Relaxed surfaces of Ti2NbC3 (Pnma)

Miller indices refer to the conventional cell with roughly a = 6.2 Å, b = 4.4 Å, c = 9.3 Å. A slab's termination, or an adsorbate's site, needn't be the most stable one. Unless it was free, the lattice is the bulk crystal's, which may come from another functional.

A (010) slab (30 C, 10 Nb and 20 Ti atoms), relaxed in r2SCAN:
60
Lattice="6.1997 0 0 0 9.2964 0 0 0 23.5532" pbc="T T F"
C 2.325 2.322 7.377
C 5.425 2.326 7.377
C 2.34 5.435 7.392
C 5.407 5.434 7.368
C 2.307 8.51 7.368
C 5.44 8.51 7.392
Ti 0.773 0.766 7.512
Nb 3.885 0.774 7.505
Nb 0.785 3.875 7.505
Ti 3.872 3.882 7.512
Ti 0.77 6.979 7.501
Ti 3.87 6.966 7.501
C 3.893 0.793 9.547
C 0.793 3.856 9.547
C 0.761 0.788 9.571
Ti 2.335 2.333 9.629
Ti 5.435 2.315 9.629
C 3.861 3.86 9.571
Ti 2.334 5.428 9.627
Nb 5.406 5.445 9.632
C 0.771 6.972 9.567
C 3.871 6.972 9.567
Nb 2.306 8.499 9.632
Ti 5.434 8.517 9.627
Ti 0.768 0.771 11.777
Nb 3.89 0.787 11.777
C 2.327 2.321 11.777
C 5.427 2.327 11.777
Nb 0.79 3.861 11.777
Ti 3.868 3.877 11.777
C 2.341 5.437 11.777
C 5.4 5.438 11.777
Ti 0.763 6.983 11.777
Ti 3.863 6.962 11.777
C 2.3 8.507 11.777
C 5.441 8.507 11.777
Ti 2.335 2.333 13.924
Ti 5.435 2.315 13.924
Ti 2.334 5.428 13.926
Nb 5.406 5.445 13.922
Nb 2.306 8.499 13.922
Ti 5.434 8.517 13.926
C 0.761 0.788 13.982
C 3.893 0.793 14.006
C 0.793 3.856 14.006
C 3.861 3.86 13.982
C 0.771 6.972 13.986
C 3.871 6.972 13.986
Ti 0.773 0.766 16.041
Nb 3.885 0.774 16.048
Nb 0.785 3.875 16.048
Ti 3.872 3.882 16.041
Ti 0.77 6.979 16.053
Ti 3.87 6.966 16.053
C 2.325 2.322 16.176
C 5.425 2.326 16.176
C 2.34 5.435 16.161
C 5.407 5.434 16.185
C 2.307 8.51 16.185
C 5.44 8.51 16.161

A (010) slab with CNbTi2 beyond the crystal's formula (58 C, 20 Nb and 40 Ti atoms), relaxed in r2SCAN:
118
Lattice="9.2964 0 0 0 12.3993 0 0 0 23.5532" pbc="T T F"
C 0.829 2.312 7.335
C 6.935 2.33 7.332
C 3.87 5.358 7.342
C 3.862 11.655 7.334
C 0.796 5.431 7.389
C 6.966 5.418 7.375
C 0.788 8.507 7.369
C 3.862 8.541 7.388
C 6.97 8.527 7.367
C 0.786 11.644 7.393
C 6.961 11.643 7.386
Ti 2.214 0.663 7.493
Nb 5.522 0.683 7.495
Ti 8.534 0.781 7.517
Nb 8.518 3.876 7.513
Ti 2.223 3.987 7.49
Ti 5.519 3.976 7.506
Ti 2.317 7.001 7.508
Nb 5.423 7.012 7.513
Ti 8.525 6.979 7.521
Ti 2.327 10.045 7.506
Ti 5.41 10.04 7.52
Nb 8.521 10.064 7.516
C 5.447 0.785 9.542
C 8.503 10.085 9.549
C 2.326 0.77 9.564
C 8.511 0.761 9.582
Nb 0.803 2.306 9.621
Ti 6.961 2.333 9.625
C 2.325 3.875 9.564
C 5.437 3.863 9.571
C 8.505 3.892 9.554
Ti 0.772 5.434 9.646
Nb 3.854 5.396 9.617
Ti 6.987 5.432 9.647
C 2.325 6.976 9.573
C 5.439 6.998 9.554
C 8.508 6.965 9.575
Nb 0.797 8.503 9.639
Ti 3.868 8.537 9.633
Ti 6.96 8.531 9.643
C 2.324 10.066 9.573
C 5.432 10.055 9.58
Ti 0.774 11.635 9.644
Nb 3.851 11.615 9.621
Ti 6.984 11.635 9.648
Ti 3.871 2.335 9.686
Ti 2.305 0.757 11.777
Nb 5.445 0.779 11.777
Ti 8.529 0.77 11.777
C 0.8 2.303 11.777
C 3.863 2.339 11.777
C 6.973 2.326 11.777
Ti 2.324 3.879 11.777
Ti 5.429 3.878 11.777
Nb 8.513 3.881 11.777
C 0.793 5.434 11.777
C 3.859 5.393 11.777
C 6.968 5.423 11.777
Ti 2.318 6.965 11.777
Nb 5.429 6.99 11.777
Ti 8.525 6.962 11.777
C 0.796 8.5 11.777
C 3.859 8.54 11.777
C 6.971 8.527 11.777
Ti 2.338 10.063 11.777
Ti 5.415 10.062 11.777
Nb 8.511 10.089 11.777
C 0.79 11.643 11.777
C 3.858 11.608 11.777
C 6.973 11.63 11.777
Nb 0.803 2.306 13.932
Ti 3.871 2.335 13.867
Ti 6.961 2.333 13.928
Ti 0.772 5.434 13.908
Nb 3.854 5.396 13.936
Ti 6.987 5.432 13.907
Nb 0.797 8.503 13.914
Ti 3.868 8.537 13.92
Ti 6.96 8.531 13.91
Ti 0.774 11.635 13.909
Nb 3.851 11.615 13.932
Ti 6.984 11.635 13.905
C 2.326 0.77 13.989
C 5.447 0.785 14.012
C 8.511 0.761 13.972
C 2.325 3.875 13.989
C 5.437 3.863 13.983
C 8.505 3.892 13.999
C 2.325 6.976 13.98
C 5.439 6.998 14
C 8.508 6.965 13.978
C 2.324 10.066 13.98
C 5.432 10.055 13.973
C 8.503 10.085 14.005
Ti 8.534 0.781 16.037
Nb 8.518 3.876 16.041
Ti 5.519 3.976 16.047
Ti 2.317 7.001 16.046
Nb 5.423 7.012 16.04
Ti 8.525 6.979 16.032
Ti 2.327 10.045 16.047
Ti 5.41 10.04 16.033
Nb 8.521 10.064 16.037
Ti 2.214 0.663 16.06
Nb 5.522 0.683 16.058
Ti 2.223 3.987 16.063
C 0.829 2.312 16.218
C 6.935 2.33 16.222
C 0.796 5.431 16.164
C 3.87 5.358 16.211
C 6.966 5.418 16.178
C 0.788 8.507 16.184
C 3.862 8.541 16.165
C 6.97 8.527 16.186
C 0.786 11.644 16.16
C 6.961 11.643 16.167
C 3.862 11.655 16.219

A (010) slab with CNbTi2 beyond the crystal's formula (58 C, 20 Nb and 40 Ti atoms), relaxed in r2SCAN:
118
Lattice="9.2964 0 0 0 12.3993 0 0 0 23.5532" pbc="T T F"
C 0.786 2.302 7.355
C 3.862 2.342 7.385
C 6.972 2.328 7.366
C 0.784 5.449 7.385
C 3.861 5.407 7.359
C 6.97 5.425 7.369
C 0.784 8.507 7.36
C 6.96 8.54 7.379
C 3.868 8.554 7.389
Ti 5.399 10.082 7.392
C 0.785 11.642 7.383
C 3.87 11.597 7.357
C 6.962 11.619 7.37
Ti 2.31 0.772 7.482
Nb 5.422 0.772 7.505
Ti 8.538 0.775 7.492
Ti 2.336 3.871 7.497
Ti 5.415 3.875 7.503
Nb 8.518 3.884 7.501
Ti 2.31 6.967 7.487
Nb 5.421 7.007 7.511
Ti 8.54 6.967 7.493
Ti 2.336 10.07 7.503
Nb 8.497 10.085 7.509
C 5.442 0.778 9.546
C 8.508 3.892 9.545
C 5.439 7.017 9.548
C 2.335 0.755 9.572
C 8.504 0.752 9.572
Nb 0.802 2.302 9.628
Ti 3.869 2.333 9.615
Ti 6.969 2.336 9.615
C 2.322 3.871 9.564
C 5.437 3.862 9.59
Ti 0.78 5.434 9.628
Nb 3.851 5.405 9.621
Ti 6.982 5.429 9.617
C 2.331 6.983 9.57
C 8.498 6.971 9.572
Nb 0.797 8.516 9.634
Ti 3.803 8.474 9.624
Ti 7.046 8.453 9.626
C 2.337 10.069 9.566
C 8.479 10.091 9.551
Ti 0.781 11.622 9.628
Nb 3.799 11.661 9.625
Ti 7.046 11.707 9.623
Ti 5.422 3.864 11.684
Ti 2.313 0.759 11.779
Nb 5.437 0.792 11.777
Ti 8.533 0.765 11.773
C 0.79 2.304 11.772
C 3.864 2.346 11.783
C 6.97 2.333 11.783
Ti 2.349 3.861 11.774
Nb 8.49 3.89 11.774
C 0.788 5.439 11.77
C 3.866 5.394 11.786
C 6.965 5.42 11.785
Ti 2.313 6.958 11.775
Nb 5.437 6.992 11.776
Ti 8.533 6.964 11.78
C 0.79 8.503 11.782
C 3.864 8.546 11.77
C 6.97 8.532 11.77
Ti 2.349 10.06 11.779
Nb 8.49 10.089 11.779
C 0.788 11.639 11.783
C 3.866 11.593 11.767
C 6.965 11.62 11.768
Ti 5.422 10.064 11.869
Nb 0.797 2.317 13.919
Ti 3.803 2.274 13.929
Ti 7.046 2.253 13.928
Ti 0.781 5.423 13.925
Nb 3.799 5.462 13.928
Ti 7.046 5.507 13.93
Nb 0.802 8.501 13.925
Ti 3.869 8.533 13.938
Ti 6.969 8.535 13.938
Ti 0.78 11.633 13.925
Nb 3.851 11.605 13.932
Ti 6.982 11.629 13.936
C 2.331 0.783 13.983
C 5.439 0.817 14.005
C 8.498 0.771 13.981
C 2.337 3.869 13.987
C 8.479 3.891 14.002
C 2.335 6.955 13.981
C 5.442 6.978 14.007
C 8.504 6.951 13.981
C 2.322 10.071 13.989
C 5.437 10.062 13.963
C 8.508 10.091 14.009
Nb 5.421 0.808 16.042
Nb 8.497 3.885 16.044
Nb 5.422 6.972 16.048
Ti 5.415 10.074 16.05
Ti 2.31 0.767 16.066
Ti 8.54 0.767 16.06
Ti 2.336 3.871 16.05
Ti 2.31 6.972 16.072
Ti 8.538 6.975 16.061
Ti 2.336 10.07 16.057
Nb 8.518 10.084 16.053
C 0.784 2.308 16.193
C 6.96 2.34 16.174
C 3.868 2.354 16.164
Ti 5.399 3.882 16.161
C 0.785 5.442 16.17
C 3.87 5.398 16.196
C 6.962 5.419 16.183
C 0.786 8.502 16.198
C 3.862 8.542 16.168
C 6.972 8.528 16.187
C 0.784 11.649 16.168
C 3.861 11.606 16.194
C 6.97 11.625 16.184

A (010) slab with CNbTi2 beyond the crystal's formula (28 C, 10 Nb and 20 Ti atoms), relaxed in r2SCAN:
58
Lattice="6.1997 0 0 0 9.2964 0 0 0 23.5532" pbc="T T F"
C 3.889 0.827 7.335
C 0.793 3.87 7.309
C 3.871 6.937 7.327
C 0.766 0.796 7.391
C 0.767 6.956 7.386
Ti 2.244 2.233 7.503
Ti 5.506 2.226 7.505
Ti 2.261 5.498 7.525
Nb 5.489 5.508 7.507
Nb 2.334 8.515 7.515
Ti 5.415 8.53 7.521
C 5.409 5.445 9.545
Nb 3.894 0.803 9.63
C 2.33 2.326 9.566
C 5.425 2.327 9.566
Nb 0.793 3.852 9.619
C 2.342 5.435 9.575
Ti 3.868 6.96 9.638
C 2.313 8.504 9.55
C 5.434 8.51 9.578
Ti 0.764 0.77 9.657
Ti 3.861 3.872 9.689
Ti 0.764 6.985 9.658
C 0.761 0.791 11.777
C 3.897 0.802 11.777
Ti 2.322 2.327 11.777
Ti 5.438 2.311 11.777
C 0.799 3.859 11.777
C 3.861 3.861 11.777
Ti 2.328 5.426 11.777
Nb 5.418 5.441 11.777
C 0.773 6.973 11.777
C 3.873 6.971 11.777
Nb 2.315 8.513 11.777
Ti 5.434 8.529 11.777
Ti 0.764 0.77 13.896
Nb 3.894 0.803 13.923
Nb 0.793 3.852 13.934
Ti 3.861 3.872 13.865
Ti 0.764 6.985 13.895
Ti 3.868 6.96 13.915
C 2.33 2.326 13.987
C 5.425 2.327 13.987
C 2.342 5.435 13.978
C 5.409 5.445 14.008
C 2.313 8.504 14.003
C 5.434 8.51 13.975
Ti 5.506 2.226 16.048
Ti 2.261 5.498 16.028
Nb 5.489 5.508 16.046
Nb 2.334 8.515 16.038
Ti 5.415 8.53 16.033
Ti 2.244 2.233 16.05
C 0.766 0.796 16.162
C 3.889 0.827 16.218
C 0.793 3.87 16.244
C 3.871 6.937 16.227
C 0.767 6.956 16.167

A (010) slab with C2Nb2Ti4 beyond the crystal's formula (56 C, 20 Nb and 40 Ti atoms), relaxed in r2SCAN:
116
Lattice="9.2964 0 0 0 12.3993 0 0 0 23.5532" pbc="T T F"
C 3.824 8.544 7.343
C 6.998 8.533 7.33
C 0.781 11.596 7.347
C 0.787 2.305 7.363
C 3.859 2.34 7.388
C 6.975 2.328 7.361
C 3.849 5.414 7.354
C 6.974 5.432 7.366
C 0.772 5.492 7.354
Ti 5.398 10.059 7.39
C 3.868 11.596 7.369
C 6.963 11.61 7.383
Ti 2.317 0.798 7.491
Nb 5.422 0.785 7.515
Ti 8.539 0.805 7.502
Ti 2.337 3.835 7.505
Nb 8.519 3.847 7.508
Ti 5.418 3.861 7.514
Ti 2.416 6.85 7.466
Ti 8.43 6.855 7.48
Nb 5.425 7.013 7.511
Ti 2.438 10.176 7.492
Nb 8.404 10.182 7.501
C 5.437 7.023 9.549
C 8.474 10.098 9.546
C 2.336 0.76 9.587
C 5.442 0.785 9.555
C 8.505 0.756 9.586
Nb 0.8 2.301 9.641
Ti 3.871 2.338 9.627
Ti 6.97 2.34 9.629
C 2.323 3.867 9.577
C 5.437 3.856 9.598
C 8.511 3.887 9.556
Ti 0.777 5.444 9.612
Nb 3.858 5.402 9.63
Ti 6.977 5.424 9.63
C 2.327 6.982 9.557
C 8.499 6.968 9.564
Ti 3.79 8.477 9.598
Ti 7.053 8.455 9.607
C 2.336 10.072 9.558
Ti 0.781 11.616 9.615
Nb 3.804 11.675 9.642
Ti 7.046 11.715 9.641
Nb 0.793 8.518 9.676
Ti 5.421 3.867 11.688
C 0.793 8.508 11.743
Ti 2.32 0.754 11.782
Nb 5.436 0.799 11.784
Ti 8.527 0.761 11.775
C 0.793 2.308 11.81
C 3.863 2.349 11.798
C 6.971 2.337 11.798
Ti 2.352 3.869 11.777
Nb 8.489 3.897 11.777
C 0.786 5.438 11.768
C 3.859 5.402 11.781
C 6.968 5.429 11.781
Ti 2.32 6.954 11.771
Nb 5.436 6.999 11.769
Ti 8.527 6.96 11.778
C 3.863 8.548 11.755
C 6.971 8.537 11.755
Ti 2.352 10.069 11.776
Nb 8.489 10.096 11.776
C 0.786 11.637 11.785
C 3.859 11.601 11.772
C 6.968 11.629 11.772
Ti 5.421 10.067 11.865
Nb 0.793 2.319 13.878
Ti 7.053 2.256 13.947
Ti 0.781 5.417 13.938
Nb 3.804 5.475 13.912
Ti 7.046 5.515 13.912
Nb 0.8 8.5 13.912
Ti 3.871 8.538 13.926
Ti 6.97 8.539 13.924
Ti 0.777 11.644 13.942
Nb 3.858 11.601 13.923
Ti 6.977 11.623 13.923
C 2.327 0.783 13.996
C 5.437 0.823 14.004
C 8.499 0.768 13.989
Ti 3.79 2.277 13.955
C 2.336 3.873 13.995
C 8.474 3.899 14.007
C 2.336 6.959 13.966
C 5.442 6.984 13.998
C 8.505 6.956 13.967
C 2.323 10.067 13.976
C 5.437 10.056 13.956
C 8.511 10.087 13.997
Nb 5.425 0.813 16.043
Nb 5.422 6.985 16.039
Ti 2.337 10.035 16.048
Nb 8.519 10.047 16.045
Ti 5.418 10.061 16.039
Ti 2.416 0.65 16.088
Ti 8.43 0.655 16.074
Ti 2.438 3.976 16.061
Nb 8.404 3.982 16.052
Ti 2.317 6.998 16.062
Ti 8.539 7.004 16.051
C 3.824 2.345 16.21
C 6.998 2.334 16.223
Ti 5.398 3.859 16.163
C 0.781 5.396 16.207
C 3.868 5.396 16.184
C 6.963 5.411 16.17
C 0.787 8.505 16.19
C 3.859 8.54 16.165
C 6.975 8.528 16.192
C 3.849 11.614 16.2
C 6.974 11.632 16.187
C 0.772 11.691 16.199
